Relaxed point defects in ScNi3As2 (C2/m)

Each is one defect in a periodic cell, named by the atoms that it adds and removes. Nearby atoms may have rearranged, and its site needn't be the most stable one. Unless it was free, the lattice is the bulk crystal's, which may come from another functional.

One interstitial C atom (As18CNi27Sc9, net moment 0.6 μB), relaxed in r2SCAN with the lattice free:
55
Lattice="-2.626 0 8.9095 7.6013 5.6047 0.0021 -15.2026 0 -0.0042" pbc="T T T"
Ni -2.819 1.864 0.222
Ni 4.782 3.741 0.224
Ni -10.41 0 0.288
As -12.542 0 1.209
As -4.921 1.841 1.161
As 2.68 3.763 1.163
Ni -6.335 0 1.741
As -1.134 1.898 1.782
Ni 1.316 1.89 1.778
As -8.735 3.706 1.78
Ni -6.285 3.714 1.776
As -8.769 0 1.887
Sc -10.747 1.883 2.652
Sc -3.146 3.721 2.654
Sc -3.027 0 2.78
Ni -15.41 0 2.954
Ni -7.856 1.87 2.96
Ni -0.255 3.735 2.963
Ni -5.335 1.794 3.402
Ni 2.266 3.811 3.404
Ni -12.958 0 3.467
As -6.692 0 4.083
As 0.979 1.951 4.07
As -6.622 3.653 4.067
Ni -8.918 0 4.442
C -1.317 0 4.444
Ni -1.317 1.866 4.444
Ni -8.918 3.739 4.442
As -11.143 0 4.801
As -3.613 1.951 4.819
As -11.214 3.653 4.817
Ni -4.878 0 5.417
Ni -12.501 1.794 5.482
Ni -4.899 3.811 5.484
Ni -2.426 0 5.93
Ni -9.98 1.87 5.924
Ni -2.378 3.735 5.926
Sc -14.809 0 6.104
Sc -7.089 1.883 6.232
Sc 0.512 3.721 6.234
As -9.067 0 6.997
Ni -11.501 0 7.143
Ni -3.949 1.89 7.11
As -1.5 1.898 7.106
Ni -11.551 3.714 7.108
As -9.101 3.706 7.104
As -5.294 0 7.675
As -12.915 1.841 7.723
As -5.313 3.763 7.725
Ni -7.426 0 8.596
Ni -15.016 1.864 8.662
Ni -7.415 3.741 8.664
Sc -2.63 0 8.899
Sc -10.231 1.834 8.897
Sc -2.63 3.77 8.899

One interstitial H atom (As24HNi36Sc12), relaxed in r2SCAN with the lattice free:
73
Lattice="-7.6118 5.5809 -0.016 -2.6117 3.7229 8.8266 10.2274 5.5839 -8.8077" pbc="T T T"
Ni 7.404 7.461 -8.548
As 5.275 7.459 -7.633
As 1.456 9.312 -6.985
Ni 3.9 9.326 -7.046
Sc 7.068 5.597 -6.182
Ni 2.354 11.181 -5.856
Ni 2.349 7.468 -5.834
Ni 4.867 7.445 -5.379
As 3.533 5.597 -4.748
As 3.548 9.303 -4.749
Ni 1.298 5.592 -4.403
Ni 1.297 9.368 -4.404
H 1.298 11.18 -4.404
Ni 1.3 12.993 -4.403
As -0.954 9.3 -4.059
As 6.66 7.477 -4.042
Ni 5.346 5.597 -3.427
Ni -2.282 7.447 -3.43
Ni 5.342 9.335 -3.413
Ni 0.242 7.468 -2.973
Ni 0.243 11.18 -2.952
Sc 3.12 3.736 -2.635
Sc 3.129 7.463 -2.625
Sc 3.14 11.183 -2.609
As 1.142 5.601 -1.858
Ni -1.3 5.598 -1.755
Ni -1.304 9.321 -1.76
As 1.142 9.31 -1.825
As 1.141 13.049 -1.823
Ni 6.309 7.454 -1.745
As -2.684 3.741 -1.175
As 4.922 5.594 -1.169
As -2.687 7.457 -1.174
As 4.934 9.321 -1.158
Ni 2.79 5.597 -0.26
Ni -4.822 7.457 -0.272
Ni 2.804 9.319 -0.244
Sc -0.01 0.02 0.004
Sc -0.003 3.741 0.005
Sc -0.015 7.455 0.011
Sc -0.009 11.176 0.012
Ni -2.808 5.599 0.277
Ni 4.794 7.451 0.276
Ni -2.808 9.32 0.272
As -4.941 5.602 1.185
As 2.665 7.455 1.192
As -4.943 9.32 1.174
As -1.161 1.886 1.842
Ni 1.281 5.598 1.771
Ni -6.326 7.457 1.76
Ni 1.282 9.314 1.774
As -1.16 5.595 1.874
As -1.159 9.323 1.873
Sc -3.147 3.733 2.641
Sc -3.14 11.183 2.64
Sc -3.139 7.46 2.651
Ni -0.261 3.728 2.989
Ni -0.249 7.459 2.974
Ni -5.364 5.599 3.443
Ni 2.252 7.458 3.449
Ni -5.349 9.33 3.43
As 0.919 5.597 4.077
As -6.676 7.477 4.06
Ni -1.317 5.604 4.419
As -3.552 5.599 4.764
As -3.55 9.322 4.766
Ni -4.882 7.461 5.394
Ni -2.368 3.728 5.851
Ni -2.381 7.461 5.869
Sc -7.102 9.317 6.186
As -1.471 5.596 6.97
Ni -3.912 5.605 7.069
Ni -7.424 7.468 8.567

One interstitial B atom (As24BNi36Sc12), relaxed in r2SCAN with the lattice free:
73
Lattice="-7.6004 5.5936 -0.0128 -2.6091 3.7347 8.8846 10.2144 5.5945 -8.8636" pbc="T T T"
Ni 7.374 7.428 -8.634
Ni 3.889 9.293 -7.099
As 1.45 9.311 -7.002
Sc 7.077 5.593 -6.226
Ni 2.336 7.45 -5.869
Ni 2.368 11.187 -5.92
Ni 4.847 7.449 -5.434
As 3.513 5.587 -4.794
As 3.531 9.32 -4.789
Ni 8.882 7.449 -4.455
Ni 1.297 9.355 -4.442
As 6.618 7.41 -4.076
As -0.936 9.329 -4.089
Ni 5.347 9.32 -3.459
Ni 5.293 5.554 -3.432
Ni -2.269 7.467 -3.45
Ni 0.242 7.466 -3.015
Ni 0.22 11.194 -2.962
Sc 3.115 7.458 -2.674
Sc 3.101 3.729 -2.645
Sc 3.132 11.192 -2.64
As 1.128 5.605 -1.881
As 1.14 9.326 -1.884
As 1.112 1.893 -1.784
Ni -1.312 5.622 -1.785
Ni 6.272 7.44 -1.779
Ni -1.303 9.325 -1.774
As 1.125 13.012 -1.777
As -2.67 3.731 -1.18
As 4.897 5.589 -1.175
As -2.681 7.482 -1.188
As 4.919 9.309 -1.196
Ni 2.766 5.601 -0.264
Ni 2.781 9.314 -0.275
Ni -4.797 7.487 -0.25
Sc -0.017 3.76 -0.019
Sc 0.025 7.486 -0.02
Sc -0.057 11.165 0.021
Sc -0.015 14.89 0.02
Ni -2.847 5.61 0.227
Ni 4.803 7.456 0.278
Ni -2.812 9.336 0.276
As -4.967 5.591 1.16
As 2.672 7.468 1.189
As -4.951 9.341 1.197
As 2.649 11.168 1.189
As -1.148 1.835 1.777
As -1.156 5.639 1.778
Ni 1.297 5.617 1.792
Ni -6.304 7.459 1.778
Ni 1.271 9.325 1.775
As -1.172 9.325 1.885
Sc -3.2 3.726 2.573
Sc -3.164 7.458 2.641
Sc -3.146 11.192 2.675
Ni -0.265 3.741 2.892
Ni -0.252 7.456 2.963
Ni -5.341 5.552 3.418
Ni 2.276 7.503 3.446
Ni -5.379 9.33 3.46
As 0.951 5.647 4.09
As -6.657 7.415 4.072
B -1.323 3.731 4.439
Ni -1.329 9.296 4.443
Ni -1.313 5.608 4.469
As -3.589 5.641 4.793
As -3.563 9.33 4.79
Ni -4.905 7.504 5.446
Ni -2.4 7.464 5.921
Ni -2.381 3.722 5.985
Sc -7.046 9.33 6.291
Ni -3.942 5.597 7.087
Ni -7.399 7.446 8.638

One interstitial N atom (As24NNi36Sc12), relaxed in r2SCAN with the lattice free:
73
Lattice="-7.608 5.5878 0.006 -2.6299 3.7357 8.8907 10.254 5.5993 -8.8834" pbc="T T T"
Ni 7.396 7.467 -8.635
As 5.307 7.466 -7.683
Ni 3.896 9.297 -7.127
As 1.453 9.306 -7.013
Sc 7.12 5.617 -6.225
Ni 2.399 11.165 -5.954
Ni 2.349 7.449 -5.89
Ni 4.862 7.45 -5.446
As 3.531 5.596 -4.803
As 3.545 9.311 -4.805
Ni 1.317 9.349 -4.438
Ni 1.313 12.974 -4.444
As 6.614 7.379 -4.055
As -0.918 9.319 -4.08
Ni 5.343 9.33 -3.46
Ni 5.298 5.539 -3.429
Ni -2.25 7.464 -3.437
Ni 0.263 7.465 -2.993
Ni 0.212 11.167 -2.948
Sc 3.1 3.71 -2.664
Sc 3.141 7.459 -2.67
Sc 3.126 11.205 -2.669
As 1.159 5.608 -1.871
As 1.163 9.324 -1.874
As 1.117 1.896 -1.791
Ni -1.284 5.617 -1.756
Ni 6.285 7.44 -1.759
Ni -1.294 9.309 -1.757
As 1.121 13.011 -1.813
As 4.916 5.579 -1.175
As -2.695 7.449 -1.2
As 4.931 9.333 -1.197
Ni 2.797 5.596 -0.259
Ni 2.805 9.347 -0.266
Ni -4.784 7.448 -0.248
Sc -0.03 3.762 0.007
Sc 0.006 7.484 -0.012
Sc -0.024 11.166 0.019
Sc 0.012 14.888 0.001
Ni -2.812 5.602 0.271
Ni 4.793 7.466 0.26
Ni -2.823 9.304 0.273
As -4.921 5.556 1.192
As 2.674 7.483 1.176
As -4.949 9.317 1.204
Ni -6.305 7.426 1.748
As -1.151 1.831 1.785
As -1.139 5.64 1.82
Ni 1.305 5.622 1.761
Ni 1.276 9.341 1.765
As -1.181 9.327 1.881
Sc -3.144 7.445 2.676
Sc -3.159 11.191 2.677
Sc -2.915 3.732 2.948
Ni -0.164 3.72 2.906
Ni -0.229 7.483 2.955
Ni -5.343 5.509 3.419
Ni 2.292 7.523 3.43
Ni -5.361 9.32 3.467
As -6.64 7.361 4.042
As 0.976 5.683 4.056
N -1.332 3.732 4.442
Ni -1.335 9.301 4.445
Ni -1.331 5.676 4.452
As -3.632 5.69 4.848
As -3.563 9.339 4.812
Ni -4.929 7.542 5.472
Sc -7.357 9.318 5.942
Ni -2.5 3.743 5.978
Ni -2.417 7.485 5.961
Ni -3.967 5.625 7.142
As -5.351 7.495 7.699
Ni -7.46 7.449 8.62

One interstitial He atom (As24HeNi36Sc12), relaxed in r2SCAN with the lattice free:
73
Lattice="-7.5852 5.5821 -0.0381 -2.5762 3.7249 8.9122 10.1687 5.5885 -8.8702" pbc="T T T"
Ni 7.357 7.296 -8.636
Ni 3.861 9.307 -7.128
As 1.42 9.309 -7.004
Sc 7.036 5.603 -6.203
Ni 2.344 7.442 -5.904
Ni 2.35 11.176 -5.886
Ni 4.864 7.461 -5.454
As 3.506 5.593 -4.799
As 3.526 9.31 -4.808
Ni 1.273 5.587 -4.435
Ni 1.291 9.304 -4.437
Ni 1.285 13.025 -4.373
As -0.95 9.302 -4.101
As 6.588 7.369 -4.002
Ni -2.296 7.457 -3.483
Ni 5.258 5.536 -3.402
Ni 5.303 9.305 -3.433
Ni 0.211 7.451 -2.988
Ni 0.197 11.144 -2.972
Sc 3.071 3.74 -2.664
Sc 3.087 7.443 -2.68
Sc 3.103 11.163 -2.644
As 1.127 9.3 -1.867
As 1.092 13.019 -1.885
Ni -1.326 5.599 -1.78
As 1.115 5.603 -1.846
Ni -1.304 9.315 -1.773
Ni 6.268 7.42 -1.71
As -2.727 3.732 -1.156
As -2.699 7.494 -1.237
As 4.884 9.263 -1.189
As 4.874 5.576 -1.141
Ni -4.818 7.488 -0.286
Ni 2.757 9.269 -0.255
Ni 2.75 5.587 -0.23
Sc -0.02 3.74 0.022
Sc -0.028 7.454 0.021
Sc -0.037 11.162 0.025
Sc 7.534 9.303 0.076
Ni -2.808 5.734 0.226
Ni 4.786 7.434 0.328
Ni -2.802 9.313 0.283
As -4.961 5.608 1.143
As 2.654 7.442 1.238
As -4.935 9.316 1.204
As 2.628 11.145 1.179
He -3.235 3.72 1.446
Ni 1.27 5.593 1.819
Ni -6.313 7.445 1.773
Ni 1.272 9.305 1.802
As -1.169 1.852 1.893
As -1.17 5.604 1.889
As -1.166 9.302 1.904
Sc -3.138 7.429 2.683
Sc -3.123 11.168 2.696
Ni -0.219 3.727 3.026
Ni -0.25 7.444 3.031
Sc -2.846 3.734 3.245
Ni -5.29 5.562 3.426
Ni 2.266 7.455 3.499
Ni -5.318 9.301 3.468
As 0.923 5.592 4.125
As -6.654 7.43 4.087
Ni -1.296 5.599 4.557
As -3.535 9.316 4.826
As -3.576 5.67 4.894
Ni -4.909 7.503 5.494
Ni -2.394 3.732 5.995
Ni -2.38 7.471 5.97
Sc -7.087 9.311 6.226
As -1.464 5.596 7.079
Ni -3.901 5.603 7.174
Ni -7.491 7.445 8.563

One interstitial O atom (As24Ni36OSc12), relaxed in r2SCAN with the lattice free:
73
Lattice="-7.6618 5.5929 0.0331 -2.6875 3.7297 8.8292 10.3533 5.5974 -8.8617" pbc="T T T"
Ni 7.525 7.462 -8.601
Ni 4.059 9.32 -7.046
As 1.444 9.317 -6.901
Sc 7.169 5.615 -6.205
Ni 2.465 7.454 -5.906
Ni 2.455 11.166 -5.888
Ni 4.977 7.439 -5.422
As 3.601 5.601 -4.776
As 3.62 9.302 -4.781
Ni 8.986 7.448 -4.584
Ni 1.363 9.25 -4.446
As -0.887 9.323 -4.066
As 6.762 7.457 -4.047
Ni 5.425 5.561 -3.458
Ni 5.455 9.344 -3.464
Ni -2.236 7.469 -3.433
Ni 0.385 11.195 -3.117
Ni 0.258 7.465 -2.955
Sc 3.14 3.723 -2.675
Sc 3.178 7.457 -2.665
Sc 3.289 11.123 -2.671
As 1.498 13.054 -2.13
As 1.164 5.592 -1.879
Ni 6.009 7.437 -1.852
As 1.154 9.358 -1.887
Ni -1.271 5.612 -1.76
Ni -1.29 9.342 -1.752
As -2.572 3.722 -1.187
As 4.88 5.55 -1.193
As -2.678 7.474 -1.171
As 4.899 9.335 -1.189
O 0.064 13.039 -0.825
Ni 2.782 5.582 -0.262
Ni -4.821 7.471 -0.254
Ni 2.776 9.313 -0.28
Sc 0.057 3.717 -0.008
Sc -0.02 7.468 -0.014
Sc 7.553 9.296 -0.038
Sc -0.121 11.2 0.007
Ni -2.833 5.6 0.251
Ni 4.732 7.446 0.31
Ni -2.827 9.309 0.292
As -4.99 5.573 1.149
As 2.672 11.202 1.128
As 2.626 7.463 1.184
As -4.975 9.309 1.212
Ni 1.277 5.587 1.75
Ni 1.259 9.341 1.738
As -1.17 1.865 1.844
As -1.173 5.596 1.845
Ni -6.367 7.43 1.763
As -1.197 9.316 1.897
Sc -3.158 3.715 2.642
Sc -3.175 7.441 2.642
Sc -3.196 11.179 2.662
Ni -0.242 7.47 2.942
Ni -0.249 3.734 2.952
Ni -5.385 5.582 3.436
Ni 2.255 7.47 3.442
Ni -5.408 9.319 3.465
As 0.919 5.604 4.044
As -6.746 7.448 4.074
Ni -1.33 5.661 4.355
Ni -1.338 9.329 4.408
As -3.566 5.584 4.748
As -3.586 9.32 4.767
Ni -4.911 7.445 5.371
Ni -2.274 3.723 5.71
Ni -2.414 7.443 5.861
Sc -7.04 9.388 6.207
As -1.508 5.556 6.95
Ni -3.956 5.55 7.059
Ni -7.362 7.452 8.548
